Relaxed structures: Hg0.4375Zn0.5625S/Zn0.5Cd0.125Mg0.375S0.875Te0.125 on GaAs(001)

Each layer is strained to the substrate's lattice, and an alloy is one quasirandom cell.

Bulk Zn0.5Cd0.125Mg0.375S0.875Te0.125, strained in its (001) plane (2 Cd, 6 Mg, 14 S, 2 Te and 8 Zn atoms), relaxed in r2SCAN+rVV10:
32
Lattice="7.9917 0 0 0 7.9917 0 0 0 11.1898" pbc="T T T"
Zn 7.966 4.01 0.711
Zn 4.031 7.955 0.723
Zn 7.961 7.967 0.675
Mg 4.009 4.027 0.798
S 1.968 7.898 1.913
S 6.036 0.018 2.032
S 1.892 4.092 1.988
S 6.101 3.971 2.113
Zn 1.81 6.012 3.269
Zn 6.188 6.021 3.308
Cd 1.968 1.986 3.375
Zn 6.076 1.967 3.418
S 4.118 2.007 4.721
Te 3.982 6.004 4.661
S 0.028 6.036 4.776
S 7.92 1.967 4.884
Zn 0.089 7.972 6.134
Mg 3.82 0.173 6.239
Mg 7.981 4.024 6.284
Cd 4.046 3.905 6.424
S 1.89 0.004 7.679
Te 6.049 7.957 7.735
S 1.92 3.95 7.802
S 6.102 4.027 7.888
Mg 1.996 5.995 9.145
Mg 1.941 1.944 9.2
Zn 6.018 5.898 9.286
Mg 5.996 2.115 9.371
S 4.044 6.022 10.554
S 7.958 5.973 10.591
S 0.019 2.003 10.686
S 3.937 1.957 10.654

A superlattice of the two layers (3 Cd, 10 Hg, 7 Mg, 45 S, 3 Te and 28 Zn atoms), relaxed in r2SCAN:
96
Lattice="7.9917 0 0 0 7.9917 0 0 0 33.3743" pbc="T T T"
Hg 7.937 4.037 0.614
Zn 4.036 3.88 0.709
Hg 7.932 7.938 0.67
Zn 4.043 0.099 0.774
S 2.104 4.073 2.005
S 5.883 3.978 2.145
S 2.096 7.899 2.065
S 5.899 0.014 2.214
Zn 2.08 5.963 3.386
Zn 5.952 5.966 3.43
Hg 2.012 2.011 3.524
Zn 5.966 2.025 3.46
S 0.02 5.87 4.597
S 7.837 2.118 4.835
S 4.004 5.987 4.764
S 4.147 1.993 4.929
Zn 4.027 4.035 6.107
Zn 7.956 4.073 6.11
Zn 4.029 7.94 6.105
Hg 7.937 7.901 6.157
S 2.008 4.02 7.304
S 5.971 4.162 7.445
S 2.139 7.988 7.438
S 5.826 7.857 7.589
Hg 2.13 2.06 8.94
Hg 5.936 2.065 8.896
Hg 2.117 5.957 9.001
Zn 5.918 5.967 8.953
S 7.867 5.969 10.216
S 0.02 2.018 10.364
S 4.159 5.965 10.527
S 4.024 2.018 10.661
Hg 7.927 7.942 11.828
Zn 4.034 7.958 11.847
Zn 4.033 4.027 11.901
Hg 7.921 4.04 11.902
S 2.114 4.153 13.226
S 2.11 7.843 13.173
S 5.867 0 13.32
S 5.856 3.997 13.382
Hg 2.058 1.981 14.573
Zn 5.946 1.972 14.618
Zn 2.033 6.021 14.629
Zn 5.955 6.021 14.614
S 7.971 5.999 15.847
S 7.876 1.993 15.929
S 4.012 6.054 15.94
S 4.126 1.949 16.075
Zn 7.931 4.007 17.154
Zn 7.958 7.977 17.172
Mg 4.057 4.044 17.329
Zn 4.041 7.956 17.304
S 1.88 4.078 18.44
S 1.95 7.917 18.439
S 6.062 0.01 18.587
S 6.128 3.983 18.652
Zn 1.803 5.989 19.762
Cd 1.96 2.013 19.902
Zn 6.196 6.019 19.86
Zn 6.078 1.969 19.961
Te 3.966 6.004 21.186
S 4.11 2.012 21.263
S 0.045 6.027 21.314
S 7.922 1.971 21.429
Zn 0.086 7.967 22.676
Mg 3.807 0.173 22.781
Mg 7.979 4.025 22.818
Cd 4.043 3.918 22.972
S 1.881 0.012 24.225
S 1.905 3.969 24.344
Te 6.046 7.955 24.28
S 6.109 4.032 24.431
Mg 1.928 1.962 25.728
Mg 1.948 6.012 25.697
Zn 6.022 5.897 25.848
Mg 6.029 2.124 25.917
S 3.939 1.954 27.144
S 4.017 6.021 27.07
S 7.947 5.959 27.196
S 0.035 1.997 27.265
Zn 4.021 7.959 28.419
Mg 3.984 4.014 28.475
Zn 7.977 3.985 28.531
Zn 7.959 7.966 28.479
S 2.008 7.899 29.679
S 5.973 0.026 29.775
S 6.023 3.948 29.841
S 1.944 4.064 29.786
Zn 1.91 6.016 31.049
Zn 6.084 6.004 31.02
Cd 2.065 1.95 31.207
Zn 5.968 1.97 31.192
S 7.983 6.016 32.351
S 7.885 1.968 32.492
Te 4.017 6.005 32.584
S 4.128 1.972 32.717
